Relaxed structures: P42/mnm TaO2(110) on Cmcm CaSO4(010)

5 cells of TaO2(110) on 2 of CaSO4(010), with [1-10] along [100]; the film is strained by −0.8% and −2.3% in the plane and +0.9% along its normal. The learned potential PET-MAD placed the film on the substrate, for up to three pairs of terminations. DFT then relaxed up to 6 Å on each side of the interface, with the rest of the substrate held and the rest of the film rigid, and the same atoms of each slab alone.

The interface (24 Ca, 176 O, 24 S and 40 Ta atoms), relaxed in r2SCAN+rVV10:
264
Lattice="6.9452 0 0 0 13.9425 0 0 0 48" pbc="T T F"
O 2.242 1.741 7.364
O 4.696 1.746 7.354
O 2.242 8.713 7.364
O 4.696 8.717 7.354
S 3.472 1.742 8.16
Ca 6.942 1.737 8.242
S 3.472 8.713 8.16
Ca 6.942 8.708 8.242
O 0.01 4.022 8.449
O 0 6.422 8.445
O 0.01 10.993 8.449
O 0 13.393 8.445
O 3.478 0.542 9.066
O 3.475 2.939 9.069
O 3.478 7.513 9.066
O 3.475 9.911 9.069
S 0.001 5.223 9.291
S 0.001 12.194 9.291
Ca 3.47 5.225 9.56
Ca 3.47 12.197 9.56
O 1.187 5.23 10.201
O 5.753 5.22 10.192
O 1.187 12.201 10.201
O 5.753 12.192 10.192
O 1.19 1.741 10.437
O 5.757 1.74 10.438
O 1.19 8.712 10.437
O 5.757 8.712 10.438
Ca 3.472 1.741 11.245
Ca 3.472 8.712 11.245
S 0.001 1.741 11.314
S 0.001 8.713 11.314
O 3.473 4.044 11.648
O 3.473 6.409 11.645
O 3.473 11.015 11.648
O 3.473 13.38 11.645
O 0.001 0.558 12.199
O 0.002 2.925 12.198
O 0.001 7.529 12.199
O 0.002 9.896 12.198
Ca 0 5.228 12.492
S 3.473 5.227 12.538
Ca 0 12.199 12.492
S 3.473 12.198 12.538
O 2.284 5.228 13.404
O 4.661 5.228 13.404
O 2.284 12.2 13.404
O 4.661 12.2 13.404
O 2.284 1.743 13.537
O 4.661 1.743 13.537
O 2.284 8.714 13.537
O 4.661 8.714 13.537
Ca 0 1.743 14.394
S 3.473 1.743 14.411
Ca 0 8.714 14.394
S 3.473 8.714 14.411
O 0 4.049 14.736
O 0 6.408 14.736
O 0 11.02 14.736
O 0 13.379 14.736
O 3.473 0.563 15.294
O 3.473 2.922 15.294
O 3.473 7.535 15.294
O 3.473 9.894 15.294
S 0 5.228 15.62
Ca 3.473 5.228 15.637
S 0 12.2 15.62
Ca 3.473 12.2 15.637
O 1.188 5.228 16.494
O 5.757 5.228 16.494
O 1.188 12.2 16.494
O 5.757 12.2 16.494
O 1.188 1.743 16.627
O 5.757 1.743 16.627
O 1.188 8.714 16.627
O 5.757 8.714 16.627
S 0 1.743 17.501
Ca 3.473 1.743 17.484
S 0 8.714 17.501
Ca 3.473 8.714 17.484
O 3.473 4.049 17.826
O 3.473 6.408 17.826
O 3.473 11.02 17.826
O 3.473 13.379 17.826
O 0 0.563 18.385
O 0 2.922 18.385
O 0 7.535 18.385
O 0 9.894 18.385
Ca 0 5.228 18.727
S 3.473 5.228 18.71
Ca 0 12.2 18.727
S 3.473 12.2 18.71
O 2.284 5.228 19.584
O 4.661 5.228 19.584
O 2.284 12.2 19.584
O 4.661 12.2 19.584
O 2.284 1.743 19.717
O 4.661 1.743 19.717
O 2.284 8.714 19.717
O 4.661 8.714 19.717
Ca -0.001 1.779 20.595
S 3.471 1.753 20.586
S 3.472 8.713 20.581
Ca 0.006 8.751 20.611
O 0.001 4.083 20.897
O 0.015 6.445 20.872
O 0.029 11.066 20.93
O 0.036 13.431 20.871
O 3.457 0.592 21.523
O 3.472 2.962 21.453
O 3.47 7.536 21.483
O 3.458 9.898 21.472
S 0.017 5.275 21.775
Ca 3.488 5.267 21.841
Ca 3.504 12.151 21.812
S 0.028 12.272 21.796
O 1.207 5.279 22.644
O 5.751 5.292 22.63
O 5.768 12.302 22.645
O 5.716 1.786 22.749
O 5.734 8.784 22.731
O 1.234 12.294 22.653
O 1.172 1.969 22.797
O 1.181 8.661 22.841
Ca 3.441 1.924 23.515
Ca 3.471 8.731 23.552
S 6.897 1.886 23.679
S 6.891 8.763 23.691
O 3.539 11.008 24.04
O 3.589 4.094 24.202
O 3.626 6.473 24.215
O 0.038 0.698 24.502
O 6.766 3.11 24.465
O 6.768 7.57 24.535
O 6.919 9.989 24.47
Ca 6.641 5.338 24.939
Ca 0.101 12.325 25.048
S 3.287 5.29 25.054
S 3.568 11.796 25.311
O 4.766 12.623 25.39
O 2.395 12.664 25.386
O 1.914 5.3 25.485
O 4.2 5.264 26.239
O 3.562 10.77 26.42
O 0.198 11.024 26.98
O 0.158 13.67 26.959
O 0.19 2.548 27.161
O 0.201 8.204 27.235
O 0.048 5.388 27.26
O 2.252 1.169 28.254
O 5.068 1.177 28.297
O 2.241 3.961 28.277
O 2.282 6.743 28.346
Ta 0.184 0.978 28.378
Ta 0.233 3.876 28.444
Ta 0.177 9.801 28.414
O 5.035 12.356 28.441
O 5.165 3.911 28.491
O 5.108 6.778 28.507
Ta 0.22 6.863 28.498
O 5.172 9.487 28.526
Ta 0.164 12.382 28.549
O 2.249 12.363 28.469
Ta 3.716 5.298 28.582
O 2.118 9.482 28.576
Ta 3.639 10.827 28.57
Ta 3.662 2.573 28.813
Ta 3.659 8.212 28.834
Ta 3.647 13.768 28.767
O 0.236 2.548 29.915
O 0.268 5.344 29.944
O 0.194 8.144 29.988
O 0.164 10.956 30.093
O 0.176 13.809 30.08
O 3.627 5.397 30.486
O 3.66 10.962 30.516
O 3.654 13.781 30.616
O 3.618 2.54 30.657
O 3.643 8.177 30.684
O 5.603 3.965 31.923
O 5.598 1.221 32.048
Ta 0.184 2.59 32.015
O 1.711 3.96 31.984
Ta 0.188 5.291 32.031
O 5.658 6.709 32.025
Ta 0.181 8.195 32.038
O 1.705 9.504 32.047
O 1.706 1.209 32.071
Ta 3.657 4.079 32.122
O 1.651 6.719 32.055
Ta 3.653 6.702 32.142
O 5.598 9.496 32.051
Ta 0.178 10.871 32.07
Ta 3.652 12.3 32.101
O 1.625 12.372 32.103
O 5.677 12.373 32.115
Ta 0.178 13.819 32.068
Ta 3.652 1.159 32.237
Ta 3.652 9.679 32.156
O 3.653 2.591 33.643
O 3.653 5.379 33.643
O 3.653 8.168 33.643
O 3.653 10.956 33.643
O 3.653 13.745 33.643
O 0.184 2.591 34.117
O 0.184 5.38 34.117
O 0.184 8.168 34.117
O 0.184 10.957 34.117
O 0.184 13.745 34.117
Ta 0.179 1.197 35.587
Ta 0.179 3.985 35.587
Ta 0.179 6.774 35.587
Ta 0.179 9.562 35.587
Ta 0.179 12.351 35.587
O 5.153 1.193 35.742
Ta 3.652 2.59 35.669
O 5.153 3.981 35.742
Ta 3.652 5.378 35.669
O 5.153 6.77 35.742
Ta 3.652 8.166 35.669
O 5.153 9.558 35.742
Ta 3.652 10.955 35.669
O 5.153 12.347 35.742
Ta 3.652 13.743 35.669
O 2.149 1.193 35.77
O 2.149 3.981 35.77
O 2.149 6.77 35.77
O 2.149 9.558 35.77
O 2.149 12.347 35.77
O 0.161 2.593 37.156
O 0.161 5.381 37.156
O 0.161 8.17 37.156
O 0.161 10.958 37.156
O 0.161 13.747 37.156
O 3.685 2.588 37.831
O 3.685 5.376 37.831
O 3.685 8.165 37.831
O 3.685 10.953 37.831
O 3.685 13.742 37.831
Ta 0.216 2.579 38.997
Ta 0.216 5.367 38.997
Ta 0.216 8.156 38.997
Ta 0.216 10.944 38.997
Ta 0.216 13.733 38.997
Ta 3.703 1.192 39.339
Ta 3.703 3.98 39.339
Ta 3.703 6.769 39.339
Ta 3.703 9.557 39.339
Ta 3.703 12.346 39.339
O 1.625 1.187 39.455
O 5.761 1.187 39.498
O 1.625 3.976 39.455
O 5.761 3.976 39.498
O 1.625 6.764 39.455
O 5.761 6.764 39.498
O 1.625 9.553 39.455
O 5.761 9.553 39.498
O 1.625 12.341 39.455
O 5.761 12.341 39.498
O 3.667 2.586 40.626
O 3.667 5.375 40.626
O 3.667 8.163 40.626
O 3.667 10.951 40.626
O 3.667 13.74 40.626

The strained slab of P42/mnm TaO2(110) alone (80 O and 40 Ta atoms), relaxed in r2SCAN+rVV10:
120
Lattice="6.9452 0 0 0 13.9425 0 0 0 26.88" pbc="T T F"
O 0.129 11.005 6.489
O 0.112 13.713 6.489
O 0.114 2.553 6.707
O 0.112 8.22 6.72
O 0.119 5.391 6.785
Ta 0.118 0.96 7.903
O 2.165 1.21 7.862
O 5.013 1.207 7.868
Ta 0.116 3.901 7.942
O 2.177 4.002 7.879
O 5.003 4.004 7.888
O 2.175 6.772 7.881
O 5.004 6.77 7.891
O 2.163 9.566 7.869
O 5.012 9.571 7.869
Ta 0.115 9.818 7.902
O 2.207 12.357 7.883
O 4.97 12.356 7.881
Ta 0.116 6.872 7.957
Ta 0.116 12.362 8.035
Ta 3.589 2.582 8.31
Ta 3.589 8.192 8.307
Ta 3.589 13.776 8.349
Ta 3.587 5.388 8.393
Ta 3.587 10.94 8.358
O 0.117 2.627 9.494
O 0.116 5.384 9.497
O 0.118 8.151 9.508
O 0.115 10.936 9.616
O 0.113 13.784 9.619
O 3.584 2.607 10.175
O 3.586 5.387 10.235
O 3.585 8.165 10.171
O 3.584 10.992 10.209
O 3.585 13.724 10.2
Ta 0.114 5.354 11.54
O 1.622 1.23 11.64
O 5.548 1.23 11.639
Ta 0.113 2.62 11.557
O 1.635 4.022 11.625
O 5.535 4.022 11.622
O 1.611 6.757 11.63
O 5.56 6.757 11.627
Ta 0.114 8.199 11.562
O 1.633 9.542 11.63
O 5.537 9.542 11.626
Ta 0.113 10.903 11.615
Ta 0.112 13.811 11.617
Ta 3.585 1.208 11.747
O 1.582 12.369 11.669
O 5.588 12.369 11.668
Ta 3.586 3.944 11.776
Ta 3.586 6.827 11.768
Ta 3.585 9.554 11.752
Ta 3.584 12.364 11.776
O 3.583 2.598 13.232
O 3.583 5.386 13.232
O 3.583 8.175 13.232
O 3.583 10.963 13.232
O 3.583 13.752 13.232
O 0.115 2.598 13.706
O 0.115 5.387 13.706
O 0.115 8.175 13.706
O 0.115 10.964 13.706
O 0.115 13.752 13.706
Ta 0.11 1.204 15.176
Ta 0.11 3.992 15.176
Ta 0.11 6.781 15.176
Ta 0.11 9.569 15.176
Ta 0.11 12.358 15.176
O 5.084 1.2 15.331
Ta 3.583 2.596 15.258
O 5.084 3.988 15.331
Ta 3.583 5.385 15.258
O 5.084 6.777 15.331
Ta 3.583 8.173 15.258
O 5.084 9.565 15.331
Ta 3.583 10.962 15.258
O 5.084 12.354 15.331
Ta 3.583 13.75 15.258
O 2.08 1.2 15.359
O 2.08 3.988 15.359
O 2.08 6.777 15.359
O 2.08 9.565 15.359
O 2.08 12.354 15.359
O 0.092 2.6 16.745
O 0.092 5.388 16.745
O 0.092 8.177 16.745
O 0.092 10.965 16.745
O 0.092 13.754 16.745
O 3.616 2.595 17.42
O 3.616 5.383 17.42
O 3.616 8.172 17.42
O 3.616 10.96 17.42
O 3.616 13.749 17.42
Ta 0.146 2.586 18.586
Ta 0.146 5.374 18.586
Ta 0.146 8.163 18.586
Ta 0.146 10.951 18.586
Ta 0.146 13.74 18.586
Ta 3.633 1.199 18.928
Ta 3.633 3.987 18.928
Ta 3.633 6.776 18.928
Ta 3.633 9.564 18.928
Ta 3.633 12.353 18.928
O 1.556 1.194 19.044
O 1.556 3.983 19.044
O 1.556 6.771 19.044
O 1.556 9.56 19.044
O 1.556 12.348 19.044
O 5.692 1.194 19.087
O 5.692 3.982 19.087
O 5.692 6.771 19.087
O 5.692 9.559 19.087
O 5.692 12.348 19.087
O 3.598 2.593 20.215
O 3.598 5.381 20.215
O 3.598 8.17 20.215
O 3.598 10.958 20.215
O 3.598 13.747 20.215
